Relaxed structures: Fm-3m CaF2(111) on Fddd Ag2SO4(001)

7 cells of CaF2(111) on 3 of Ag2SO4(001), with [12-3] along [310]; the film is strained by +0.0% and −1.5% in the plane and +0.8% along its normal. The learned potential PET-MAD placed the film on the substrate, for up to three pairs of terminations. DFT then relaxed up to 6 Å on each side of the interface, with the rest of the substrate held and the rest of the film rigid, and the same atoms of each slab alone.

The interface (36 Ag, 42 Ca, 84 F, 72 O and 18 S atoms), relaxed in r2SCAN+rVV10:
252
Lattice="-8.6615 -5.0776 0 8.6615 -5.0776 0 0 0 50.4" pbc="T T F"
O 2.289 -8.506 6.841
O -5.182 -6.733 6.843
O 0.593 -6.733 6.843
O -0.598 -3.429 6.841
O 5.176 -3.429 6.841
O -2.294 -1.655 6.843
S -4.33 -7.616 7.672
S 1.445 -7.616 7.672
S -1.443 -2.538 7.672
Ag -7.146 -5.847 7.765
Ag -1.372 -5.847 7.765
Ag 4.402 -5.847 7.765
Ag -4.394 -4.269 7.771
Ag 1.38 -4.269 7.771
Ag 7.154 -4.269 7.771
O 0.577 -8.482 8.546
O -3.454 -6.748 8.534
O 2.321 -6.748 8.534
O -2.311 -3.404 8.546
O 3.464 -3.404 8.546
O -0.567 -1.671 8.534
O -6.628 -5.943 10.133
O -0.854 -5.943 10.133
O 4.92 -5.943 10.133
O -4.922 -4.21 10.133
O 0.853 -4.21 10.133
O 6.627 -4.21 10.133
Ag 0.043 -8.341 10.917
Ag -2.936 -6.881 10.91
Ag 2.838 -6.881 10.91
Ag -2.844 -3.263 10.917
Ag 2.93 -3.263 10.917
Ag -0.049 -1.803 10.91
S -5.774 -5.077 10.986
S 0 -5.077 10.986
S 5.774 -5.077 10.986
O -4.93 -5.945 11.847
O 0.844 -5.945 11.847
O 6.618 -5.945 11.847
O -6.618 -4.21 11.847
O -0.844 -4.21 11.847
O 4.93 -4.21 11.847
O -0.599 -8.484 13.284
O -2.288 -6.749 13.284
O 3.487 -6.749 13.284
O -3.487 -3.407 13.284
O 2.288 -3.407 13.284
O 0.6 -1.671 13.284
S -1.444 -7.616 14.143
Ag -4.331 -5.776 14.143
Ag 1.444 -5.776 14.143
Ag 7.218 -5.776 14.143
Ag -7.218 -4.38 14.143
Ag -1.444 -4.38 14.143
Ag 4.331 -4.38 14.143
S -4.331 -2.539 14.143
S 1.444 -2.539 14.143
O -2.288 -8.484 15.001
O -0.599 -6.749 15.001
O 5.175 -6.749 15.001
O -5.175 -3.407 15.001
O 0.6 -3.407 15.001
O 2.288 -1.671 15.001
O 0.844 -9.287 16.438
O -3.731 -5.945 16.438
O 2.043 -5.945 16.438
O -2.043 -4.21 16.438
O 3.731 -4.21 16.438
O -0.844 -0.868 16.438
Ag -2.887 -8.314 17.297
Ag 2.887 -8.314 17.297
Ag 0 -6.918 17.297
S -2.887 -5.078 17.297
S 2.887 -5.078 17.297
Ag 0 -3.237 17.297
Ag -2.887 -1.841 17.297
Ag 2.887 -1.841 17.297
S 0 0 17.297
O -0.844 -9.287 18.155
O -2.043 -5.945 18.155
O 3.731 -5.945 18.155
O -3.731 -4.21 18.155
O 2.043 -4.21 18.155
O 0.844 -0.868 18.155
O 0.851 -6.638 19.522
O 2.25 -8.621 19.627
O -4.99 -6.569 19.567
O 5.085 -3.474 19.602
O -0.798 -3.431 19.631
O -2.396 -1.602 19.656
S 1.486 -7.628 20.434
S -4.245 -7.522 20.445
Ag -7.148 -5.908 20.42
Ag -1.253 -5.723 20.42
Ag 1.524 -4.286 20.361
Ag 4.189 -5.712 20.545
Ag -4.294 -4.284 20.525
Ag 7.221 -4.304 20.506
S -1.538 -2.472 20.5
O 0.456 -8.323 21.234
O -3.234 -6.767 21.23
O -0.583 -1.634 21.264
O 2.402 -6.912 21.362
O 3.465 -3.112 21.364
O -2.388 -3.245 21.463
O 5.744 -5.051 22.261
O 1.021 -4.05 22.532
O -0.654 -5.823 22.741
O -7.088 -5.473 22.714
O -4.852 -4.522 22.97
Ag -3.019 -6.139 23.525
S 0.315 -4.961 23.479
Ag -0.157 -8.148 23.591
Ag 3.372 -6.875 23.591
S -6.117 -4.894 23.673
S 5.724 -4.738 23.7
Ag 2.894 -2.958 23.686
Ag -0.125 -1.748 23.653
Ag -2.702 -3.208 23.829
O -2.406 -8.449 23.95
O 1.271 -5.781 24.226
O 4.312 -4.82 24.202
O 1.986 -8.74 24.286
O 6.546 -5.741 24.435
O -0.455 -4.069 24.405
O -5.841 -5.922 24.708
F -3.396 -5.303 25.621
F 1.91 -3.436 26.036
F 3.254 -7.099 26.083
F -0.613 -6.508 26.066
F -8.192 -4.998 26.078
F -1.936 -2.758 26.084
F 5.56 -4.116 26.526
Ca 1.106 -7.866 26.801
Ca 3.52 -4.914 26.838
Ca -0.208 -4.279 26.805
Ca 7.148 -5.642 26.928
Ca 2.089 -1.316 26.928
Ca -2.579 -7.07 26.974
Ca -3.848 -3.489 27.01
F 1.465 -5.675 27.625
F -5.902 -4.304 27.582
F 3.91 -2.437 27.629
F 0.122 -2.109 27.686
F -0.908 -8.54 27.753
F 5.142 -6.426 27.767
F -2.195 -4.92 27.823
F 1.145 -7.825 29.199
F 3.526 -4.831 29.171
F -2.639 -7.099 29.291
F -6.448 -6.342 29.267
F 7.242 -5.638 29.275
F -0.143 -4.205 29.268
F -3.911 -3.482 29.303
Ca -0.98 -8.544 30.048
Ca 1.485 -5.634 30.017
Ca 3.935 -2.705 30.026
Ca 5.172 -6.338 30.064
Ca -2.216 -4.919 30.094
Ca -5.962 -4.194 30.061
Ca 0.205 -2.035 30.061
F 3.122 -7.064 30.842
F -0.559 -6.383 30.843
F -4.316 -5.646 30.845
F 5.577 -4.182 30.842
F 1.893 -3.463 30.848
F -8.022 -4.906 30.859
F -1.845 -2.74 30.853
F -0.997 -8.52 32.407
F 5.19 -6.344 32.407
F 1.478 -5.619 32.407
F -2.234 -4.893 32.407
F -5.946 -4.168 32.407
F 3.953 -2.717 32.407
F 0.241 -1.992 32.407
Ca 3.125 -7.075 33.204
Ca -0.587 -6.35 33.204
Ca -4.299 -5.624 33.204
Ca -8.011 -4.899 33.204
Ca 5.6 -4.173 33.204
Ca 1.888 -3.448 33.204
Ca -1.824 -2.723 33.204
F 1.059 -7.805 34
F -2.653 -7.08 34
F -6.365 -6.354 34
F 7.246 -5.629 34
F 3.534 -4.904 34
F -0.178 -4.178 34
F -3.89 -3.453 34
F 3.128 -7.069 35.566
F -0.584 -6.344 35.566
F -4.296 -5.619 35.566
F -8.008 -4.893 35.566
F 5.603 -4.168 35.566
F 1.891 -3.443 35.566
F -1.822 -2.717 35.566
Ca 1.063 -7.8 36.362
Ca -2.649 -7.075 36.362
Ca -6.361 -6.35 36.362
Ca 7.25 -5.624 36.362
Ca 3.538 -4.899 36.362
Ca -0.174 -4.173 36.362
Ca -3.887 -3.448 36.362
F -1.003 -8.53 37.159
F 5.184 -6.354 37.159
F 1.472 -5.629 37.159
F -2.241 -4.904 37.159
F -5.953 -4.178 37.159
F 3.946 -2.727 37.159
F 0.234 -2.002 37.159
F 1.071 -7.79 38.727
F -2.641 -7.065 38.727
F -6.353 -6.34 38.727
F 7.258 -5.614 38.727
F 3.546 -4.889 38.727
F -0.166 -4.163 38.727
F -3.878 -3.438 38.727
Ca -0.996 -8.519 39.529
Ca 5.191 -6.343 39.529
Ca 1.479 -5.617 39.529
Ca -2.233 -4.892 39.529
Ca -5.945 -4.166 39.529
Ca 3.954 -2.716 39.529
Ca 0.242 -1.99 39.529
F 3.129 -7.071 40.324
F -0.583 -6.345 40.324
F -4.295 -5.62 40.324
F -8.007 -4.894 40.324
F 5.604 -4.169 40.324
F 1.892 -3.444 40.324
F -1.82 -2.718 40.324
F -0.982 -8.504 41.866
F 5.205 -6.328 41.866
F 1.492 -5.603 41.866
F -2.22 -4.877 41.866
F -5.932 -4.152 41.866
F 3.967 -2.701 41.866
F 0.255 -1.976 41.866
Ca 3.139 -7.059 42.669
Ca -0.573 -6.334 42.669
Ca -4.285 -5.609 42.669
Ca -7.997 -4.883 42.669
Ca 5.614 -4.158 42.669
Ca 1.902 -3.433 42.669
Ca -1.81 -2.707 42.669
F 1.078 -7.779 43.491
F -2.634 -7.053 43.491
F -6.346 -6.328 43.491
F 7.265 -5.603 43.491
F 3.553 -4.877 43.491
F -0.16 -4.152 43.491
F -3.872 -3.427 43.491

The strained slab of Fm-3m CaF2(111) alone (42 Ca and 84 F atoms), relaxed in r2SCAN+rVV10:
126
Lattice="-8.6615 -5.0776 0 8.6615 -5.0776 0 0 0 30.72" pbc="T T F"
F 3.105 -7.068 6.674
F -0.607 -6.342 6.674
F -4.319 -5.617 6.675
F -8.03 -4.891 6.675
F 5.58 -4.166 6.675
F 1.868 -3.441 6.675
F -1.844 -2.716 6.675
Ca 1.043 -7.792 7.485
Ca -2.669 -7.066 7.485
Ca -6.381 -6.341 7.485
Ca 7.23 -5.616 7.485
Ca 3.518 -4.891 7.485
Ca -0.194 -4.165 7.485
Ca -3.906 -3.44 7.485
F -1.021 -8.521 8.285
F 5.166 -6.345 8.285
F 1.453 -5.62 8.285
F -2.259 -4.894 8.285
F -5.971 -4.169 8.285
F 3.928 -2.718 8.285
F 0.216 -1.993 8.285
F 1.05 -7.781 9.827
F -2.662 -7.055 9.827
F -6.374 -6.33 9.827
F 7.237 -5.604 9.827
F 3.525 -4.879 9.827
F -0.187 -4.153 9.827
F -3.899 -3.428 9.827
Ca -1.015 -8.509 10.627
Ca 5.172 -6.332 10.627
Ca 1.46 -5.607 10.627
Ca -2.252 -4.882 10.627
Ca -5.964 -4.156 10.627
Ca 3.935 -2.706 10.627
Ca 0.223 -1.98 10.627
F 3.108 -7.061 11.422
F -0.604 -6.335 11.422
F -4.316 -5.61 11.422
F -8.028 -4.885 11.422
F 5.582 -4.159 11.422
F 1.87 -3.434 11.422
F -1.842 -2.709 11.422
F -1.008 -8.495 12.985
F 5.179 -6.319 12.985
F 1.467 -5.593 12.985
F -2.245 -4.868 12.985
F -5.957 -4.143 12.985
F 3.942 -2.692 12.985
F 0.23 -1.966 12.985
Ca 3.114 -7.05 13.781
Ca -0.598 -6.324 13.781
Ca -4.31 -5.599 13.781
Ca -8.022 -4.873 13.781
Ca 5.589 -4.148 13.781
Ca 1.877 -3.423 13.781
Ca -1.835 -2.697 13.781
F 1.048 -7.78 14.578
F -2.664 -7.054 14.578
F -6.376 -6.329 14.578
F 7.235 -5.604 14.578
F 3.523 -4.878 14.578
F -0.189 -4.153 14.578
F -3.901 -3.428 14.578
F 3.117 -7.044 16.143
F -0.595 -6.319 16.143
F -4.307 -5.593 16.143
F -8.019 -4.868 16.143
F 5.592 -4.143 16.143
F 1.88 -3.417 16.143
F -1.832 -2.692 16.143
Ca 1.052 -7.775 16.94
Ca -2.66 -7.05 16.94
Ca -6.372 -6.324 16.94
Ca 7.239 -5.599 16.94
Ca 3.527 -4.873 16.94
Ca -0.185 -4.148 16.94
Ca -3.897 -3.423 16.94
F -1.014 -8.505 17.736
F 5.173 -6.329 17.736
F 1.461 -5.604 17.736
F -2.251 -4.878 17.736
F -5.963 -4.153 17.736
F 3.935 -2.702 17.736
F 0.223 -1.977 17.736
F 1.06 -7.765 19.305
F -2.652 -7.04 19.305
F -6.364 -6.314 19.305
F 7.247 -5.589 19.305
F 3.535 -4.864 19.305
F -0.177 -4.138 19.305
F -3.889 -3.413 19.305
Ca -1.007 -8.493 20.106
Ca 5.18 -6.317 20.106
Ca 1.468 -5.592 20.106
Ca -2.244 -4.867 20.106
Ca -5.956 -4.141 20.106
Ca 3.943 -2.69 20.106
Ca 0.231 -1.965 20.106
F 3.118 -7.045 20.902
F -0.594 -6.32 20.902
F -4.306 -5.595 20.902
F -8.018 -4.869 20.902
F 5.593 -4.144 20.902
F 1.881 -3.418 20.902
F -1.831 -2.693 20.902
F -0.993 -8.479 22.444
F 5.194 -6.303 22.444
F 1.482 -5.577 22.444
F -2.231 -4.852 22.444
F -5.942 -4.127 22.444
F 3.956 -2.676 22.444
F 0.244 -1.951 22.444
Ca 3.128 -7.034 23.247
Ca -0.584 -6.309 23.247
Ca -4.296 -5.583 23.247
Ca -8.008 -4.858 23.247
Ca 5.603 -4.133 23.247
Ca 1.891 -3.407 23.247
Ca -1.821 -2.682 23.247
F 1.067 -7.753 24.069
F -2.645 -7.028 24.069
F -6.357 -6.303 24.069
F 7.254 -5.577 24.069
F 3.542 -4.852 24.069
F -0.17 -4.127 24.069
F -3.882 -3.401 24.069
